Relaxed structures from a DFT study of an O vacancy near the interface of amorphous SiO2 on amorphous InGaZnO4 (model 2)

They can include metastable forms and reference structures, such as a clean host or a free molecule. Learned potentials proposed many of the starting structures, and made any amorphous part.

A periodic cell (Ga40In40O299Si70Zn40, charge +1, net moment 1 μB), relaxed in HSE06:
489
Lattice="11 11 0 -11 11 0 0 0 26.7144" pbc="T T T"
In -2.656 5.682 0.045
In -2.659 16.677 0.04
In 0.004 9.04 0.075
O -7.459 9.065 0.123
O 3.54 9.063 0.132
O -4.05 12.395 0.14
O 6.951 12.401 0.136
In 0.001 20.04 0.066
Zn -1.989 12.142 0.205
Zn 9.012 12.146 0.197
O -3.773 3.893 0.538
O -3.773 14.887 0.53
Zn -0.289 3.507 0.625
Zn -0.29 14.506 0.616
O -4.273 6.865 0.731
O 6.729 6.864 0.734
O -4.179 9.432 0.911
O 6.82 9.43 0.914
Zn -5.13 11.086 0.935
Zn 5.874 11.088 0.923
O -1.247 10.552 0.985
O 9.748 10.554 0.977
Ga -8.449 10.529 1.089
Ga 2.553 10.528 1.104
Zn 2.692 7.575 1.231
Zn 2.69 18.575 1.221
O -1.204 18.864 1.35
O -1.201 7.862 1.354
Zn 2.344 2.593 1.719
O 3.99 6.275 1.735
Zn 2.344 13.579 1.719
O 3.985 17.264 1.712
O -1.497 2.389 1.754
O 1.483 9.175 1.823
O -6.774 11.031 1.806
O 4.237 11.024 1.806
O -1.498 13.39 1.754
O 1.475 20.181 1.807
O 0.982 4.086 2.041
O 0.987 15.075 2.026
O -1.941 5.333 2.055
O -9.373 11.872 2.127
O -1.942 16.33 2.051
O 1.636 11.861 2.151
Zn -0.257 6.527 2.314
In -2.478 9.237 2.263
In 8.526 9.239 2.26
Zn -0.263 17.529 2.313
Zn -0.447 0.756 2.42
Zn -0.443 11.753 2.428
In -3.087 3.434 2.595
In -5.251 6.663 2.586
In 5.76 6.673 2.595
In -3.095 14.43 2.59
O 1.512 17.831 2.941
O 1.51 6.832 2.972
O 3.505 14.343 2.99
O -7.503 14.352 3.003
In 2.883 5.283 3.227
In 2.873 16.271 3.203
O -3.529 7.655 3.446
O -4.397 13.044 3.412
O 6.612 13.037 3.4
O 7.484 7.655 3.453
Ga -6.446 10.283 3.488
Ga 4.566 10.281 3.486
O -2.062 10.82 3.538
O 8.942 10.827 3.534
O -4.227 5.083 3.643
Ga 1.651 8.593 3.645
O -4.228 16.087 3.641
Ga 1.64 19.586 3.628
O -7.465 8.773 3.731
Ga -2.498 6.001 3.788
O 3.545 8.775 3.755
O -4.65 10.215 3.773
O 6.36 10.206 3.787
In 0.101 14.623 3.832
Ga -2.485 16.992 3.791
In 0.117 3.626 3.855
Zn -6.2 13.419 4.044
Zn 4.811 13.414 4.028
Zn -9.086 11.785 4.176
Zn 1.919 11.812 4.229
O 0.178 12.648 4.244
O 0.197 1.653 4.254
O -1.82 4.06 4.379
O 4.457 6.284 4.449
O -0.927 6.722 4.399
Ga -3.632 11.676 4.415
Ga 7.373 11.676 4.411
O -1.832 15.052 4.369
O 4.454 17.277 4.421
O -0.908 17.702 4.401
O -7.17 11.644 4.514
O 3.853 11.635 4.514
O 0.939 10.006 4.637
O 0.922 21.007 4.607
O 1.561 4.666 5.141
Zn -4.13 8.698 5.107
Zn 6.893 8.7 5.116
Zn -0.898 11.111 5.148
Zn 10.097 11.122 5.144
O 1.56 15.647 5.094
Ga -5.235 16.161 5.324
Ga 5.748 16.164 5.323
Ga -7.279 7.732 5.459
Ga 3.735 7.741 5.48
O 1.793 18.793 5.545
O 1.805 7.788 5.579
O -2.374 12.337 5.646
O 8.617 12.346 5.647
O -6.422 14.696 5.62
O 4.58 14.676 5.603
O -5.976 9.031 5.976
O 5.037 9.033 6.009
In 0.235 6.362 6.079
O -4.359 6.738 6.137
O 6.655 6.736 6.132
O -2.706 9.576 6.101
O 8.304 9.589 6.118
In 0.267 17.356 6.097
Ga 2.802 3.676 6.207
Ga 2.787 14.637 6.156
O -4.844 11.977 6.256
O 6.148 11.983 6.27
O 2.406 12.816 6.34
In -1.983 3.246 6.384
O -3.939 4.239 6.397
O -8.552 12.873 6.428
In -1.966 14.238 6.378
O -3.926 15.232 6.39
Ga 1.109 9.489 6.487
In -6.712 11.101 6.536
In 4.283 11.105 6.541
Ga 1.106 20.501 6.46
O -10.981 11.003 6.906
O 0.022 10.985 6.929
O 3.95 17.701 7.041
O -1.448 5.318 7.089
O 3.973 6.713 7.088
O -1.422 16.309 7.066
Ga -3.26 5.804 7.315
O 2.71 9.85 7.337
O -8.303 9.9 7.284
Zn -3.152 11.391 7.279
Zn 7.835 11.395 7.282
Zn -4.832 13.707 7.255
Zn 6.145 13.72 7.254
Ga -3.224 16.801 7.293
Ga 0.897 1.512 7.423
O -0.126 3.033 7.377
O -0.143 8.339 7.444
Ga 0.903 12.504 7.425
O -0.123 14.016 7.384
O -0.125 19.357 7.446
Zn -5.45 7.757 7.49
Zn 5.604 7.76 7.499
Ga -1.963 8.837 7.56
Ga -1.943 19.854 7.58
O 2.801 15.142 7.911
O 2.848 4.19 7.996
O -2.944 13.279 8.123
O 8.039 13.287 8.134
O 1.012 6.138 8.153
O 1.043 17.119 8.168
Ga 2.899 6.008 8.348
O -2.78 7.397 8.348
O -2.774 18.398 8.322
Ga 2.944 16.982 8.372
Zn -0.117 4.542 8.598
O -6.578 11.606 8.62
O 4.443 11.612 8.635
Zn -0.068 15.543 8.586
O -2.609 10.12 8.779
O 8.36 10.125 8.795
Zn -7.675 13.462 8.877
Zn 3.316 13.534 8.9
O -5.603 14.072 8.988
O 5.388 14.112 8.989
O -3.778 16.248 9.032
O -3.836 5.273 9.056
O -5.571 8.733 9.067
O 5.42 8.68 9.11
O -9.376 12.468 9.115
O 1.657 12.454 9.108
Ga 0.588 7.757 9.223
In -7.443 9.695 9.188
In 3.609 9.724 9.204
Ga 0.637 18.839 9.228
O 2.542 18.754 9.555
O 2.691 7.431 9.676
Ga -2.407 2.708 9.812
Ga -2.346 6.188 9.835
Ga -2.37 13.695 9.796
Ga -5.339 15.683 9.844
O 4.131 16.774 9.827
Ga -2.308 17.209 9.817
Ga 5.629 15.694 9.912
O 0.561 9.487 10.027
Zn -1.127 10.549 9.993
Zn 9.807 10.588 10.049
O -1.53 4.398 10.134
O -1.496 15.394 10.12
O 0.465 20.583 10.06
O -1.063 1.518 10.195
O -1.025 12.485 10.162
O -0.707 18.102 10.237
O -0.721 7.047 10.264
In -3.946 9 10.266
In 7.042 9.024 10.299
In -5.68 12.351 10.406
In 5.363 12.432 10.384
Ga 0.661 1.994 10.554
Ga 0.693 12.98 10.553
O 1.036 3.792 10.903
O -7.287 13.586 10.859
O 3.715 13.615 10.873
O 1.056 14.765 10.93
O 3.405 10.414 11.106
O -7.525 10.528 11.08
O -3.622 13.166 11.087
O 7.351 13.179 11.111
O -3.181 7.163 11.18
Ga 3.643 18.07 11.164
O -3.173 18.171 11.16
Ga 3.6 7.168 11.338
O -4.871 10.643 11.28
O 6.057 10.68 11.291
O -2.238 9.751 11.506
O 8.686 9.766 11.548
Ga 2.741 3.822 11.685
In -9.454 10.106 11.748
Ga 2.76 14.878 11.706
O -5.063 15.788 11.668
O 5.924 15.766 11.734
In 1.495 10.072 11.799
Zn -0.421 4.683 11.923
O -5.774 7.858 11.918
Zn -0.424 15.676 11.906
O 5.217 7.898 11.962
O 0.911 1.101 12.128
O 3.169 5.574 12.142
O 0.89 12.068 12.131
In -1.374 18.966 12.246
In -1.422 7.949 12.265
O 2.982 16.651 12.269
O 2.634 19.237 12.291
In -3.359 11.416 12.425
O 2.588 8.22 12.466
In 7.575 11.408 12.478
Zn -4.099 14.406 12.635
Zn 6.918 14.422 12.689
In -4.375 6.445 12.782
In -6.665 9.616 12.792
O -0.274 17.312 12.831
In -4.335 17.433 12.761
O -0.3 6.32 12.866
In 4.331 9.676 12.851
Zn 1.41 18.032 13.203
O 0.257 20.07 13.298
Zn 1.274 7.136 13.41
O 0.251 9.072 13.38
O 2.542 3.453 13.466
O -4.817 12.836 13.455
O 6.184 12.868 13.511
O 2.619 14.392 13.475
O -2.951 15.731 13.534
O -0.686 3.476 13.617
O -2.945 4.753 13.574
O -0.683 14.46 13.609
O -2.901 7.608 13.839
O -8.588 10.457 13.805
O 2.409 10.504 13.843
O -2.864 18.587 13.823
In 0.908 2.113 13.909
O -2.033 11.672 13.863
O 8.945 11.708 13.873
In 0.938 13.127 13.897
O -5.447 10.491 14.169
O 5.608 10.514 14.188
In 3.447 5.102 14.253
In 3.44 16.079 14.298
O -5.744 6.206 14.441
O 5.266 6.21 14.407
Si 1.111 9.88 14.546
Si 1.098 20.844 14.483
Si -1.841 4.108 14.596
Si -1.853 15.091 14.573
Si -5.413 12.005 14.725
Si 5.614 12.024 14.778
O -10.859 11.064 15
O 2.156 6.5 15.126
O 0.137 11.073 15.061
O 2.134 17.492 15.086
Si -1.506 10.963 15.178
Si 9.502 10.973 15.161
O 4.155 12.546 15.25
O -6.859 12.581 15.19
O 8.954 9.482 15.346
Si -2.879 8.104 15.38
O -2.049 9.472 15.378
O -2.714 14.01 15.42
Si -2.847 19.098 15.357
O -2.685 3.026 15.46
O -7.011 8.223 15.611
O 4.024 8.232 15.597
O 1.62 2.455 15.74
Si -5.735 7.232 15.73
Si 5.293 7.226 15.704
O 1.629 13.452 15.742
O -1.172 16.002 15.749
O 1.394 19.897 15.749
O -1.142 5.021 15.762
O 6.588 8.142 15.797
O -4.442 8.154 15.823
O 1.437 8.91 15.787
O -4.439 12.156 16.023
Si 2.534 7.775 16.085
O 6.595 12.163 16.067
Si -7.851 13.424 16.126
Si 2.485 18.758 16.054
O 3.842 4.005 16.154
Si 3.152 13.413 16.151
O 3.854 14.988 16.179
O -2.189 7.204 16.504
O -1.866 11.772 16.514
O 9.173 11.77 16.514
Si -3.056 12.854 16.486
Si 7.986 12.857 16.516
O -2.153 18.217 16.494
O 5.074 6.222 16.949
O -5.944 6.227 16.979
Si -1.607 5.83 17.09
Si -1.624 16.82 17.078
Si 4.624 4.75 17.428
Si 4.646 15.739 17.443
O 2.519 18.497 17.627
O 2.588 7.527 17.655
O -7.822 12.948 17.655
O 3.166 12.944 17.68
O 5.937 14.899 17.82
O -2.737 5.047 17.933
O -5.111 14.895 17.851
O -2.79 16.057 17.894
O -3.071 13.419 17.994
O 7.969 13.412 18.027
O -0.443 6.197 18.148
O -0.47 17.152 18.157
O 0.765 0.777 18.41
O 0.761 11.778 18.423
Si -3.604 3.827 18.522
Si -3.631 14.83 18.509
O 3.624 4.857 18.661
O 3.661 15.8 18.689
Si -8.96 12.758 18.781
Si 2.026 12.767 18.803
Si 2.592 7.922 19.225
Si 2.559 18.902 19.192
O 1.426 3.17 19.264
O -1.112 9.771 19.261
O 1.406 14.18 19.272
O -1.112 20.774 19.252
O -8.024 9.437 19.437
O 3.004 9.458 19.471
Si -0.131 11.047 19.576
Si 10.871 11.05 19.565
Si -0.136 6.548 19.708
Si -0.161 17.534 19.71
O 1.139 7.527 19.775
O 1.117 18.51 19.772
O -8.079 12.058 19.947
O 3.653 7.048 20.047
O 2.904 12.08 19.979
O 3.637 18.035 20.001
O -3.676 3.867 20.123
O -3.654 14.859 20.114
Si 3.794 5.455 20.166
Si 3.789 16.45 20.174
O -1.065 1.13 20.347
O -1.295 7.426 20.438
O -1.065 12.129 20.357
O -1.318 18.425 20.426
O 0.135 5.139 20.476
Si -8.427 10.589 20.511
Si 2.572 10.606 20.538
O 0.109 16.135 20.498
Si -1.692 8.987 20.603
O -10.023 10.516 20.632
O 0.976 10.509 20.64
Si -1.7 19.991 20.592
Si 1.266 3.985 20.652
Si 1.249 14.99 20.665
O -5.748 16.231 20.74
O 5.236 16.257 20.786
O 2.652 4.739 21.039
O -3.281 9.046 20.962
O 7.711 9.057 20.952
O 2.633 15.75 21.044
Si -4.507 15.44 21.363
Si 6.483 15.451 21.378
O 0.986 2.871 21.785
O -1.164 9.976 21.834
O 9.833 9.976 21.824
Si -1.593 11.585 21.797
Si 9.409 11.586 21.788
O 0.981 13.869 21.795
O -3.211 11.529 21.903
O 7.791 11.535 21.901
O -7.778 10.45 21.952
O 3.213 10.473 21.982
O -3.631 5.47 22.225
Si -3.731 10.002 22.224
Si 7.266 10.009 22.218
O -3.636 16.465 22.218
O -5.32 9.868 22.312
O 5.676 9.879 22.31
O -5.117 14.243 22.253
O 5.881 14.246 22.26
O -0.949 1.513 22.937
O -0.954 12.511 22.947
Si -6.578 10.594 22.997
Si 4.426 10.603 23.013
Si 0.466 2.268 23.18
Si 0.462 13.266 23.189
O -1.373 4.984 23.405
O -2.173 7.391 23.369
O -6.131 12.097 23.355
O 4.881 12.101 23.379
O -1.377 15.981 23.402
O -2.181 18.388 23.364
Si -2.733 5.871 23.501
Si -2.739 16.867 23.495
Si -5.692 13.617 23.603
Si 5.31 13.626 23.614
O -3.133 9.716 23.713
O 7.862 9.714 23.706
O -9.612 12.226 24.027
O 1.386 12.221 24.034
O 0.474 3.482 24.229
O -7.041 14.356 24.174
O 3.957 14.359 24.179
O 0.47 14.48 24.236
O 0.941 6.005 24.301
O 0.94 17.003 24.292
Si -2.112 8.646 24.388
O -7.077 9.899 24.353
O 3.931 9.905 24.369
Si -2.118 19.644 24.382
Si -0.221 4.893 24.505
Si -0.224 15.894 24.501
O 3.22 7.354 24.801
O -4.549 13.784 24.75
O 6.455 13.804 24.757
O 3.225 18.348 24.796
O -0.686 20.147 24.849
O -3.468 5.613 24.884
O -0.68 9.147 24.857
O -3.474 16.608 24.879
Si 2.067 6.378 25.397
Si -6.981 8.652 25.359
Si 4.019 8.652 25.368
Si 2.066 17.378 25.389
O -5.403 8.302 25.463
O 5.594 8.295 25.469
Si 1.209 1.281 25.651
Si 3.467 3.525 25.7
Si 1.209 12.276 25.657
Si 3.464 14.525 25.705
O -2.82 8.147 25.791
O -2.823 19.146 25.787
O 2.783 4.969 25.906
O 2.774 15.968 25.906
O -0.782 4.902 26.046
O -0.785 15.905 26.043
O -0.209 1.837 26.19
O 2.373 2.385 26.248
O -0.21 12.831 26.194
O -9.455 10.825 26.257
O 1.546 10.822 26.269
O 2.375 13.38 26.251
Si -4.652 13.854 26.367
Si 6.348 13.863 26.373
Si -4.239 8.213 26.545
Si 6.762 8.21 26.547
O 1.326 7.144 26.609
O 1.324 18.151 26.595
O -6.248 14.158 26.66
O 4.751 14.161 26.664

A periodic cell (Ga40In40O299Si70Zn40), relaxed in HSE06:
489
Lattice="11 11 0 -11 11 0 0 0 26.7144" pbc="T T T"
In -2.661 16.683 0.048
In -2.638 5.691 0.07
In 0.006 9.032 0.082
O -7.467 9.062 0.117
O 3.535 9.063 0.135
O -4.041 12.393 0.119
O 6.952 12.405 0.143
In 0.005 20.037 0.078
Zn -1.978 12.136 0.206
Zn 9.017 12.144 0.213
O -3.771 3.899 0.546
O -3.768 14.884 0.52
Zn -0.283 3.506 0.627
Zn -0.292 14.506 0.624
O -4.271 6.865 0.736
O 6.722 6.869 0.735
O -4.183 9.43 0.914
O 6.828 9.44 0.915
Zn -5.116 11.095 0.934
O -1.245 10.543 0.985
O 9.758 10.552 0.987
Zn 5.883 11.1 0.96
Ga -8.447 10.531 1.103
Ga 2.549 10.53 1.117
Zn 2.687 7.574 1.239
Zn 2.693 18.57 1.226
O -1.215 7.845 1.347
O -1.207 18.859 1.353
Zn 2.347 2.572 1.737
O 3.985 6.265 1.72
O -1.499 13.383 1.75
Zn 2.34 13.573 1.743
O 3.993 17.264 1.72
O -1.498 2.392 1.752
O 1.475 9.176 1.827
O -6.758 11.015 1.799
O 4.236 11.019 1.819
O 1.479 20.175 1.808
O 0.993 4.069 2.037
O 0.984 15.067 2.035
O -1.931 5.322 2.075
O -1.945 16.325 2.051
O -9.353 11.858 2.157
O 1.639 11.858 2.166
In -2.484 9.227 2.267
In 8.523 9.233 2.272
Zn -0.27 17.531 2.335
Zn -0.431 0.751 2.429
Zn -0.272 6.548 2.365
Zn -0.441 11.744 2.44
In -3.094 3.421 2.606
In -5.239 6.65 2.6
In 5.747 6.662 2.599
In -3.096 14.421 2.587
O 1.514 17.832 2.938
O 1.516 6.835 2.954
O -7.474 14.349 2.98
O 3.514 14.345 2.995
In 2.869 5.267 3.208
In 2.874 16.271 3.211
O 7.478 7.641 3.448
O -4.387 13.016 3.391
O 6.605 13.018 3.402
O -3.509 7.633 3.458
Ga -6.429 10.265 3.478
Ga 4.56 10.266 3.501
O -2.059 10.807 3.536
O 8.928 10.822 3.536
O -4.237 16.069 3.632
Ga 1.648 19.589 3.633
O -4.226 5.069 3.653
Ga 1.661 8.586 3.656
O -7.457 8.762 3.734
In 0.089 3.627 3.839
Ga -2.482 5.974 3.825
O 3.551 8.754 3.75
O -4.633 10.187 3.777
O 6.355 10.194 3.795
In 0.098 14.614 3.845
Ga -2.5 16.979 3.798
Zn -6.188 13.397 4.027
Zn 4.806 13.4 4.043
O 0.155 1.646 4.219
O 0.161 12.637 4.239
Zn -9.085 11.824 4.278
Zn 1.916 11.82 4.28
O -1.84 4.047 4.393
O 4.444 6.257 4.438
O -0.897 6.679 4.435
Ga -3.63 11.663 4.424
Ga 7.367 11.665 4.431
O -1.84 15.046 4.367
O 4.462 17.265 4.428
O -0.916 17.69 4.4
O -7.129 11.621 4.511
O 3.86 11.621 4.537
O 0.942 9.998 4.645
O 0.926 21.006 4.612
O 1.549 4.65 5.096
Zn -4.092 8.678 5.123
Zn 6.886 8.676 5.123
Zn 10.086 11.108 5.14
O 1.556 15.652 5.092
Zn -0.905 11.074 5.155
Ga -5.258 16.137 5.321
Ga 5.756 16.149 5.336
Ga -7.276 7.719 5.462
Ga 3.73 7.695 5.503
O 1.793 18.781 5.54
O 1.812 7.775 5.57
O -2.363 12.326 5.645
O -6.437 14.655 5.6
O 4.581 14.667 5.612
O 8.622 12.35 5.655
O -5.951 9.002 5.976
O 5.032 9.001 6.005
Ga 2.767 3.613 6.135
O -4.343 6.723 6.144
O 6.648 6.718 6.107
O -2.649 9.55 6.1
O 8.308 9.578 6.099
In 0.251 17.353 6.104
In 0.292 6.34 6.152
O -4.817 11.956 6.248
O -8.678 12.809 6.248
Ga 2.781 14.636 6.154
O 6.162 11.969 6.277
O 2.351 12.829 6.297
In -1.963 3.247 6.414
O -3.926 4.231 6.41
In -1.991 14.232 6.377
O -3.949 15.211 6.383
Ga 1.12 9.478 6.495
In -6.662 11.039 6.516
Ga 1.101 20.487 6.458
In 4.318 11.053 6.553
O 0.013 10.967 6.937
O -0.007 21.973 6.91
O 3.951 17.691 7.042
O -1.407 5.315 7.113
O 3.981 6.659 7.091
O -1.455 16.305 7.071
Ga -3.228 5.798 7.319
O -8.295 9.88 7.261
O 2.713 9.867 7.327
Zn -3.132 11.381 7.283
Zn 7.856 11.397 7.289
Zn -4.857 13.698 7.276
Zn 6.158 13.709 7.272
Ga -3.267 16.785 7.301
Ga 0.877 1.49 7.403
O -0.136 3.015 7.431
Ga 0.878 12.504 7.416
O -0.152 14.015 7.387
O -0.13 19.332 7.433
Zn -5.44 7.726 7.501
Zn 5.585 7.726 7.513
O -0.093 8.306 7.47
Ga -1.912 8.827 7.579
Ga -1.948 19.844 7.566
O 2.755 4.053 7.908
O 2.811 15.134 7.909
O -2.971 13.272 8.121
O 8.044 13.284 8.144
O 1.168 6.109 8.248
O 1.036 17.099 8.165
O -2.76 7.393 8.343
O -2.798 18.403 8.307
Ga 2.943 16.973 8.373
Ga 3.146 5.829 8.499
O -6.578 11.605 8.583
O 4.415 11.625 8.633
Zn -0.108 15.546 8.589
Zn 0.05 4.52 8.66
O -2.606 10.111 8.777
O 8.375 10.126 8.78
Zn -7.678 13.44 8.859
Zn 3.311 13.518 8.892
O -5.636 14.103 8.991
O 5.398 14.105 9.004
O -3.887 16.291 9.027
O -3.812 5.27 9.059
O -5.578 8.736 9.056
O 5.44 8.747 9.067
O -9.371 12.407 9.081
O 1.633 12.468 9.098
In -7.455 9.698 9.171
In 3.581 9.713 9.223
Ga 0.62 18.809 9.226
Ga 0.698 7.753 9.262
O 2.532 18.737 9.546
O 2.674 7.683 9.699
Ga -2.385 2.727 9.812
Ga -2.299 6.191 9.822
Ga -2.415 13.708 9.793
Ga -5.592 15.84 9.758
O 4.153 16.782 9.814
Ga -2.377 17.203 9.802
Ga 5.647 15.693 9.91
Zn -1.15 10.564 10.017
Zn 9.82 10.591 10.025
O -1.508 4.407 10.143
O 0.518 9.52 10.07
O -1.554 15.403 10.11
O 0.455 20.553 10.053
O -1.052 1.519 10.194
O -1.059 12.507 10.156
O -0.742 18.076 10.216
O -0.682 7.066 10.258
In -3.962 9.002 10.271
In 7.04 9.04 10.284
In -5.666 12.403 10.365
In 5.333 12.422 10.398
Ga 0.688 1.978 10.523
Ga 0.659 13 10.535
O 1.038 3.792 10.843
O -7.34 13.555 10.853
O 3.699 13.635 10.865
O 1.025 14.79 10.903
O -7.559 10.522 11.052
O 3.428 10.499 11.118
O -3.649 13.162 11.085
O 7.363 13.196 11.107
Ga 3.654 18.076 11.148
O -3.159 7.162 11.164
O -3.192 18.191 11.153
Ga 3.569 7.212 11.309
O -4.915 10.664 11.259
O 6.08 10.693 11.296
O -2.286 9.764 11.516
O 8.701 9.774 11.534
Ga 2.751 3.869 11.635
O -5.158 15.828 11.617
In -9.468 10.091 11.738
Ga 2.728 14.888 11.688
O 5.926 15.776 11.737
In 1.509 10.12 11.794
Zn -0.411 4.7 11.903
O -5.757 7.873 11.896
O 5.202 7.92 11.926
Zn -0.46 15.686 11.888
O 0.906 1.093 12.107
O 3.065 5.64 12.138
O 0.864 12.106 12.12
In -1.403 7.969 12.235
O 2.977 16.659 12.247
In -1.391 18.959 12.226
O 2.649 19.238 12.285
In -3.414 11.424 12.435
In 7.62 11.441 12.438
O 2.611 8.277 12.499
Zn -4.183 14.449 12.558
In -6.656 9.644 12.748
Zn 6.92 14.428 12.684
In -4.381 17.438 12.722
In -4.355 6.454 12.766
In 4.333 9.699 12.841
O -0.279 17.318 12.818
O -0.293 6.332 12.859
Zn 1.408 18.038 13.181
O 0.259 20.064 13.293
O 2.544 3.471 13.42
Zn 1.284 7.162 13.383
O 0.24 9.096 13.372
O -4.842 12.883 13.453
O 6.193 12.862 13.496
O 2.594 14.413 13.462
O -2.989 15.728 13.498
O -0.678 3.489 13.601
O -2.948 4.755 13.586
O -0.71 14.467 13.594
O -2.887 7.615 13.828
O -8.59 10.462 13.793
O 2.373 10.566 13.847
O -2.888 18.575 13.804
In 0.92 2.124 13.87
O -2.084 11.66 13.875
O 8.957 11.734 13.866
In 0.922 13.14 13.895
O -5.445 10.524 14.137
In 3.412 5.126 14.23
O 5.579 10.514 14.211
In 3.445 16.091 14.271
O -5.743 6.219 14.423
O 5.232 6.229 14.39
Si 1.088 9.909 14.538
Si -1.893 15.096 14.542
Si 1.1 20.846 14.474
Si -1.83 4.111 14.591
Si -5.434 12.036 14.709
Si 5.612 12.031 14.767
O -10.861 11.06 14.997
O 2.137 6.521 15.126
Si 9.501 10.976 15.146
O 0.105 11.096 15.062
O 2.137 17.498 15.07
Si -1.534 10.964 15.183
O -6.888 12.588 15.176
O 4.159 12.581 15.231
O 8.934 9.489 15.304
Si -2.865 19.102 15.33
Si -2.878 8.102 15.37
O -2.036 9.461 15.402
O -2.736 14.017 15.408
O -2.661 3.027 15.467
O -7.011 8.232 15.605
O 4.008 8.252 15.603
O 1.603 2.482 15.71
Si -5.734 7.243 15.712
Si 5.272 7.239 15.69
O 1.626 13.473 15.737
O -1.216 16.018 15.719
O 1.396 19.902 15.745
O -1.128 5.024 15.758
O 6.574 8.144 15.784
O -4.445 8.172 15.799
O 1.426 8.941 15.78
O -4.473 12.179 16.019
Si 2.486 18.761 16.038
O 3.822 4.019 16.141
Si 2.515 7.798 16.077
O 6.591 12.178 16.058
Si -7.872 13.441 16.108
Si 3.151 13.433 16.136
O 3.852 15.008 16.17
O -2.223 7.183 16.503
O -1.904 11.773 16.518
O 9.164 11.756 16.51
Si -3.082 12.866 16.475
Si 7.988 12.854 16.51
O -2.161 18.241 16.481
O 5.058 6.232 16.936
O -5.934 6.24 16.966
Si -1.601 5.827 17.085
Si -1.649 16.834 17.053
Si 4.605 4.762 17.413
Si 4.656 15.753 17.428
O 2.563 7.544 17.649
O -7.848 12.96 17.636
O 2.521 18.49 17.613
O 3.169 12.953 17.664
O -5.133 14.905 17.842
O 5.952 14.915 17.798
O -2.818 16.08 17.876
O -2.705 5.029 17.95
O -3.089 13.438 17.982
O 7.964 13.402 18.027
O -0.436 6.219 18.137
O -0.49 17.149 18.139
O 0.753 0.78 18.404
O 0.766 11.783 18.416
Si -3.599 3.822 18.519
Si -3.651 14.848 18.494
O 3.611 4.866 18.653
O 3.683 15.804 18.686
Si -8.971 12.762 18.771
Si 2.033 12.774 18.788
Si 2.584 7.932 19.218
Si 2.553 18.9 19.175
O 1.416 3.171 19.264
O -1.102 9.777 19.257
O 1.411 14.184 19.263
O -1.118 20.774 19.25
O -8.033 9.436 19.421
O 3 9.466 19.468
Si -0.126 11.057 19.571
Si 10.865 11.05 19.561
Si -0.138 6.556 19.7
Si -0.17 17.531 19.689
O 1.109 18.507 19.748
O 1.138 7.533 19.785
O -8.081 12.057 19.929
O 3.651 7.057 20.033
O 2.914 12.088 19.965
O 3.631 18.04 19.994
O -3.692 3.865 20.121
O -3.667 14.88 20.1
Si 3.786 5.464 20.156
Si 3.794 16.456 20.171
O -1.068 1.129 20.347
O -1.066 12.136 20.349
O -1.299 7.431 20.43
O -1.321 18.423 20.416
O 0.125 5.142 20.465
Si -8.428 10.589 20.497
Si 2.577 10.619 20.533
O 0.107 16.134 20.48
Si 1.257 3.99 20.649
Si -1.689 8.994 20.596
O -10.024 10.518 20.625
O 0.981 10.53 20.642
Si -1.701 19.989 20.59
O 5.238 5.241 20.742
Si 1.25 14.993 20.655
O 5.234 16.27 20.802
O 2.641 4.75 21.03
O -3.278 9.056 20.955
O 7.711 9.054 20.956
O 2.632 15.755 21.033
Si -4.516 15.447 21.358
Si 6.48 15.451 21.383
O 0.982 2.878 21.786
O -1.16 9.981 21.827
O 9.836 9.973 21.821
Si -1.589 11.59 21.791
Si 9.41 11.583 21.789
O 0.984 13.874 21.788
O -7.771 10.449 21.935
O -3.207 11.536 21.9
O 7.792 11.532 21.902
O 3.222 10.487 21.975
O -3.629 5.458 22.238
Si -3.726 10.008 22.221
Si 7.268 10.006 22.225
O -5.124 14.243 22.24
O -3.643 16.465 22.221
O -5.314 9.872 22.307
O 5.678 9.875 22.318
O 5.875 14.244 22.263
O -0.947 1.511 22.935
O -0.947 12.514 22.94
Si -6.577 10.594 22.989
Si 4.428 10.604 23.017
Si 0.467 2.269 23.182
Si 0.469 13.269 23.186
O -6.136 12.099 23.346
O -1.364 4.99 23.406
O -2.182 7.393 23.368
O 4.891 12.099 23.386
O -1.379 15.983 23.401
O -2.185 18.388 23.365
Si -2.729 5.869 23.511
Si -2.742 16.866 23.498
Si -5.695 13.62 23.595
Si 5.313 13.626 23.622
O -3.126 9.722 23.708
O 7.871 9.716 23.71
O -9.611 12.224 24.026
O 1.392 12.226 24.033
O 0.475 3.481 24.23
O -7.042 14.357 24.168
O 3.958 14.356 24.184
O 0.472 14.485 24.23
O 0.951 6.002 24.297
O -7.077 9.893 24.342
O 0.937 17.004 24.292
Si -2.114 8.647 24.39
O 3.921 9.902 24.365
Si -2.116 19.64 24.388
Si -0.214 4.896 24.508
Si -0.226 15.895 24.503
O -4.546 13.786 24.735
O 3.231 7.353 24.8
O 6.459 13.808 24.762
O 3.223 18.348 24.788
O -3.449 5.613 24.902
O -0.679 9.14 24.859
O -3.473 16.608 24.882
O -0.682 20.137 24.856
Si 2.075 6.379 25.396
Si -6.984 8.651 25.357
Si 4.018 8.656 25.373
Si 2.065 17.379 25.388
O -5.407 8.299 25.464
O 5.596 8.312 25.472
Si 1.212 1.281 25.653
Si 3.47 3.522 25.698
Si 1.214 12.279 25.659
Si 3.466 14.526 25.711
O -2.827 8.156 25.79
O -2.825 19.144 25.789
O 2.788 4.968 25.904
O 2.777 15.97 25.904
O -0.773 4.904 26.049
O -0.787 15.903 26.043
O -0.207 1.836 26.189
O 2.377 2.383 26.242
O -0.207 12.835 26.188
O -9.45 10.828 26.263
O 1.551 10.827 26.273
O 2.377 13.383 26.253
Si -4.644 13.853 26.354
Si 6.353 13.868 26.381
Si -4.243 8.211 26.548
O 1.331 7.151 26.6
Si 6.761 8.218 26.553
O -6.241 14.153 26.648
O 1.327 18.151 26.595
O 4.754 14.167 26.667
